Relaxed surfaces of WMo (Cmmm)

Miller indices refer to the conventional cell with roughly a = 3.2 Å, b = 4.5 Å, c = 4.5 Å. A slab's termination, or an adsorbate's site, needn't be the most stable one. Unless it was free, the lattice is the bulk crystal's, which may come from another functional.

A (010) slab (4 Mo and 4 W atoms), relaxed in RPBE:
8
Lattice="3.1854 0 0 0 4.5045 0 0 0 21.5033" pbc="T T F"
Mo 1.593 2.252 7.444
W 0 0 7.451
W 1.593 0 9.623
Mo 0 2.252 9.611
W 0 0 11.881
Mo 1.593 2.252 11.892
W 1.593 0 14.053
Mo 0 2.252 14.06

A (010) slab with C added as an adsorbate (1 C, 8 Mo and 8 W atoms), relaxed in RPBE with the first 8 atoms held:
17
Lattice="3.1854 4.5045 0 -3.1854 4.5045 0 0 0 21.5033" pbc="T T F"
W 0 0 6.201
Mo -1.593 2.252 6.194
Mo 1.593 2.252 6.194
W 0 4.504 6.201
Mo 0 2.252 8.361
W -1.593 4.504 8.373
W 1.593 4.504 8.373
Mo 0 6.757 8.361
W 0 0 10.612
W 0 4.504 10.565
Mo -1.593 2.252 10.685
Mo 1.593 2.252 10.685
Mo 0 2.086 12.877
W -1.353 4.504 12.871
W 1.353 4.504 12.871
Mo 0 6.922 12.877
C 0 9.008 13.67

A (010) slab with C added as an adsorbate (1 C, 8 Mo and 8 W atoms), relaxed in RPBE with the first 8 atoms held:
17
Lattice="3.1854 4.5045 0 -3.1854 4.5045 0 0 0 21.5033" pbc="T T F"
W 0 0 6.201
Mo -1.593 2.252 6.194
Mo 1.593 2.252 6.194
W 0 4.504 6.201
Mo 0 2.252 8.361
W -1.593 4.504 8.373
W 1.593 4.504 8.373
Mo 0 6.757 8.361
Mo -1.592 2.252 10.571
Mo 1.592 2.252 10.604
W 0 4.504 10.671
W 3.185 4.504 10.671
Mo -0.259 2.251 12.855
W 1.593 4.313 12.862
W -1.593 4.694 12.861
Mo 0.26 6.756 12.854
C -1.592 6.756 13.592

A (111) slab (4 Mo and 4 W atoms), relaxed in RPBE:
8
Lattice="2.7603 0 0 0.9223 5.2018 0 0 0 21.4987" pbc="T T F"
Mo 2.763 3.908 7.439
W 0.93 1.303 7.458
Mo 1.837 2.601 9.614
W 0.926 5.2 9.617
Mo 0.923 1.3 11.884
W 2.757 3.903 11.882
W 1.83 2.597 14.041
Mo 3.68 5.194 14.06

A (111) slab with C added as an adsorbate (1 C, 8 Mo and 8 W atoms), relaxed in RPBE with the first 8 atoms held:
17
Lattice="-1.838 5.2018 0 -5.5206 0 0 0 0 21.4987" pbc="T T F"
W -4.59 1.303 6.208
W -1.83 1.303 6.208
Mo -5.518 3.908 6.189
Mo -2.757 3.908 6.189
Mo -3.683 2.601 8.364
Mo -0.923 2.601 8.364
W -7.355 5.2 8.367
W -4.595 5.2 8.367
Mo -1.839 1.299 10.603
W -5.522 3.901 10.567
Mo -4.6 1.296 10.677
W -2.765 3.903 10.673
Mo -0.172 0.102 12.876
W -3.558 2.491 12.855
W -6.316 2.806 12.852
Mo -4.764 4.976 12.884
C -1.884 1.306 13.607

A (111) slab with C added as an adsorbate (1 C, 8 Mo and 8 W atoms), relaxed in RPBE with the first 8 atoms held:
17
Lattice="-1.838 5.2018 0 -5.5206 0 0 0 0 21.4987" pbc="T T F"
W -4.59 1.303 6.208
W -1.83 1.303 6.208
Mo -5.518 3.908 6.189
Mo -2.757 3.908 6.189
Mo -3.683 2.601 8.364
Mo -0.923 2.601 8.364
W -7.355 5.2 8.367
W -4.595 5.2 8.367
Mo -1.84 1.3 10.563
W -5.521 3.902 10.602
Mo -4.595 1.301 10.673
W -2.76 3.908 10.669
W -1.051 2.409 12.834
Mo -2.598 0.208 12.866
W -3.812 2.702 12.857
Mo -7.194 5.099 12.876
C -5.481 3.894 13.625

A (001) slab with C added as an adsorbate (1 C, 8 Mo and 8 W atoms), relaxed in RPBE with the first 8 atoms held:
17
Lattice="5.5206 0 0 -1.8445 5.2033 0 0 0 21.4967" pbc="T T F"
Mo 0.919 1.301 6.214
Mo 3.679 1.301 6.214
Mo -0.003 3.902 6.214
Mo 2.757 3.902 6.214
W 0 0 8.372
W 2.76 0 8.372
W -0.922 2.602 8.372
W 1.838 2.602 8.372
Mo 0.918 1.301 10.605
Mo 2.757 3.903 10.569
Mo 3.679 1.301 10.682
Mo -0.003 3.903 10.682
W 2.618 0.1 12.88
W -0.781 2.502 12.879
W 1.983 2.807 12.861
W 3.531 4.998 12.861
C 0.917 1.302 13.638

A (001) slab with C added as an adsorbate (1 C, 8 Mo and 8 W atoms), relaxed in RPBE with the first 8 atoms held:
17
Lattice="5.5206 0 0 -1.8445 5.2033 0 0 0 21.4967" pbc="T T F"
W 0 0 6.196
W 2.76 0 6.196
W -0.922 2.602 6.196
W 1.838 2.602 6.196
Mo 0.919 1.301 8.372
Mo 3.679 1.301 8.372
Mo -0.003 3.902 8.372
Mo 2.757 3.902 8.372
W 2.759 0.001 10.577
W 4.598 2.602 10.617
W 0 0.001 10.674
W 1.838 2.601 10.674
Mo 3.653 1.266 12.831
Mo 0.021 3.939 12.831
Mo 0.877 1.33 12.876
Mo 2.796 3.875 12.874
C -0.915 2.597 13.947

A (010) slab with O added as an adsorbate (8 Mo, 1 O and 8 W atoms), relaxed in RPBE with the first 8 atoms held:
17
Lattice="3.1854 4.5045 0 -3.1854 4.5045 0 0 0 21.5033" pbc="T T F"
W 0 0 6.201
Mo -1.593 2.252 6.194
Mo 1.593 2.252 6.194
W 0 4.504 6.201
Mo 0 2.252 8.361
W -1.593 4.504 8.373
W 1.593 4.504 8.373
Mo 0 6.757 8.361
W 0 4.484 10.593
W 0 9.004 10.644
Mo -1.589 2.249 10.667
Mo 1.588 2.249 10.667
Mo -0.001 2.33 12.828
Mo -0.001 6.597 12.757
W -1.586 4.495 12.897
W 1.585 4.495 12.897
O 0 0.451 14.056

A (010) slab with O added as an adsorbate (8 Mo, 1 O and 8 W atoms), relaxed in RPBE with the first 8 atoms held:
17
Lattice="3.1854 4.5045 0 -3.1854 4.5045 0 0 0 21.5033" pbc="T T F"
W 0 0 6.201
Mo -1.593 2.252 6.194
Mo 1.593 2.252 6.194
W 0 4.504 6.201
Mo 0 2.252 8.361
W -1.593 4.504 8.373
W 1.593 4.504 8.373
Mo 0 6.757 8.361
W 0 0 10.639
W 0 4.504 10.589
Mo -1.593 2.252 10.674
Mo 1.593 2.252 10.674
Mo 0 2.371 12.81
Mo 0 6.638 12.81
W -1.567 4.504 12.902
W 1.567 4.504 12.902
O 0 0 14.078

A (010) slab with CO added as an adsorbate (1 C, 8 Mo, 1 O and 8 W atoms), relaxed in RPBE with the first 8 atoms held:
18
Lattice="3.1854 4.5045 0 -3.1854 4.5045 0 0 0 21.5033" pbc="T T F"
W 0 0 6.201
Mo -1.593 2.252 6.194
Mo 1.593 2.252 6.194
W 0 4.504 6.201
Mo 0 2.252 8.361
W -1.593 4.504 8.373
W 1.593 4.504 8.373
Mo 0 6.757 8.361
W 0.013 4.499 10.62
W 3.172 4.499 10.62
Mo -1.593 6.737 10.65
Mo -1.593 2.28 10.664
Mo -0.012 2.269 12.817
W 1.593 4.479 12.774
Mo 0.012 6.773 12.817
W -1.593 4.532 12.917
C -1.593 5.558 14.669
O -1.592 6.061 15.738

A (010) slab with CO added as an adsorbate (1 C, 8 Mo, 1 O and 8 W atoms), relaxed in RPBE with the first 8 atoms held:
18
Lattice="3.1854 4.5045 0 -3.1854 4.5045 0 0 0 21.5033" pbc="T T F"
W 0 0 6.201
Mo -1.593 2.252 6.194
Mo 1.593 2.252 6.194
W 0 4.504 6.201
Mo 0 2.252 8.361
W -1.593 4.504 8.373
W 1.593 4.504 8.373
Mo 0 6.757 8.361
W -3.18 4.504 10.625
W -0.001 4.504 10.575
Mo 1.582 2.243 10.671
Mo 1.581 6.764 10.673
Mo -0.03 2.308 12.815
Mo -0.03 6.703 12.817
W -1.538 4.508 12.911
W 1.648 4.503 12.871
C 3.069 4.518 14.268
O -2.242 4.52 14.989

A (111) slab with O added as an adsorbate (8 Mo, 1 O and 8 W atoms), relaxed in RPBE with the first 8 atoms held:
17
Lattice="-1.838 5.2018 0 -5.5206 0 0 0 0 21.4987" pbc="T T F"
W -4.59 1.303 6.208
W -1.83 1.303 6.208
Mo -5.518 3.908 6.189
Mo -2.757 3.908 6.189
Mo -3.683 2.601 8.364
Mo -0.923 2.601 8.364
W -7.355 5.2 8.367
W -4.595 5.2 8.367
Mo -4.593 1.296 10.638
W -2.746 3.892 10.59
Mo -1.839 1.309 10.662
W -5.522 3.897 10.653
W -0.994 2.646 12.821
Mo -4.462 5.108 12.756
W -3.691 2.589 12.883
Mo -1.866 5.16 12.904
O -5.061 1.657 14.036

A (111) slab with O added as an adsorbate (8 Mo, 1 O and 8 W atoms), relaxed in RPBE with the first 8 atoms held:
17
Lattice="-1.838 5.2018 0 -5.5206 0 0 0 0 21.4987" pbc="T T F"
W -4.59 1.303 6.208
W -1.83 1.303 6.208
Mo -5.518 3.908 6.189
Mo -2.757 3.908 6.189
Mo -3.683 2.601 8.364
Mo -0.923 2.601 8.364
W -7.355 5.2 8.367
W -4.595 5.2 8.367
Mo -1.825 1.289 10.584
W -5.52 3.901 10.642
Mo -4.605 1.292 10.662
W -2.756 3.906 10.653
W -3.565 2.498 12.733
Mo -0.077 0.046 12.843
Mo -2.743 0.012 12.917
W -6.43 2.61 12.892
O -5.945 4.154 14.053

A (111) slab with CO added as an adsorbate (1 C, 8 Mo, 1 O and 8 W atoms), relaxed in RPBE with the first 8 atoms held:
18
Lattice="-1.838 5.2018 0 -5.5206 0 0 0 0 21.4987" pbc="T T F"
W -4.59 1.303 6.208
W -1.83 1.303 6.208
Mo -5.518 3.908 6.189
Mo -2.757 3.908 6.189
Mo -3.683 2.601 8.364
Mo -0.923 2.601 8.364
W -7.355 5.2 8.367
W -4.595 5.2 8.367
Mo -1.835 1.282 10.586
W -5.522 3.913 10.621
Mo -4.613 1.293 10.666
W -2.76 3.891 10.653
W -3.666 2.603 12.767
Mo -2.708 0.043 12.884
Mo -0.09 0.089 12.896
W -6.437 2.679 12.858
C -5.977 4.023 14.233
O -5.823 5.13 14.839

A (111) slab with CO added as an adsorbate (1 C, 8 Mo, 1 O and 8 W atoms), relaxed in RPBE with the first 8 atoms held:
18
Lattice="-1.838 5.2018 0 -5.5206 0 0 0 0 21.4987" pbc="T T F"
W -4.59 1.303 6.208
W -1.83 1.303 6.208
Mo -5.518 3.908 6.189
Mo -2.757 3.908 6.189
Mo -3.683 2.601 8.364
Mo -0.923 2.601 8.364
W -7.355 5.2 8.367
W -4.595 5.2 8.367
Mo -1.837 1.298 10.567
W -5.518 3.907 10.619
Mo -4.598 1.287 10.668
W -2.766 3.896 10.66
Mo -0.075 0.013 12.823
W -3.653 2.549 12.793
Mo -2.727 0.033 12.894
W -6.406 2.655 12.858
C -5.62 3.812 14.297
O -5.094 4.643 15.068

A (001) slab with O added as an adsorbate (8 Mo, 1 O and 8 W atoms), relaxed in RPBE with the first 8 atoms held:
17
Lattice="5.5206 0 0 -1.8445 5.2033 0 0 0 21.4967" pbc="T T F"
W 0 0 6.196
W 2.76 0 6.196
W -0.922 2.602 6.196
W 1.838 2.602 6.196
Mo 0.919 1.301 8.372
Mo 3.679 1.301 8.372
Mo -0.003 3.902 8.372
Mo 2.757 3.902 8.372
W 2.746 0.01 10.588
W 4.596 2.604 10.649
W 0.003 0.003 10.667
W 1.836 2.598 10.667
Mo 0.999 1.244 12.836
Mo 2.599 4.014 12.766
Mo 3.678 1.29 12.904
Mo 0.007 3.907 12.904
O -0.492 2.298 14.035

A (001) slab with O added as an adsorbate (8 Mo, 1 O and 8 W atoms), relaxed in RPBE with the first 8 atoms held:
17
Lattice="5.5206 0 0 -1.8445 5.2033 0 0 0 21.4967" pbc="T T F"
Mo 0.919 1.301 6.214
Mo 3.679 1.301 6.214
Mo -0.003 3.902 6.214
Mo 2.757 3.902 6.214
W 0 0 8.372
W 2.76 0 8.372
W -0.922 2.602 8.372
W 1.838 2.602 8.372
Mo 0.925 1.297 10.648
Mo 2.776 3.889 10.603
Mo 3.685 1.307 10.661
Mo -0.007 3.895 10.661
W 1.023 5.127 12.74
W 4.546 2.639 12.84
W 1.855 2.599 12.904
W -1.836 5.188 12.904
O 0.458 1.626 14.061
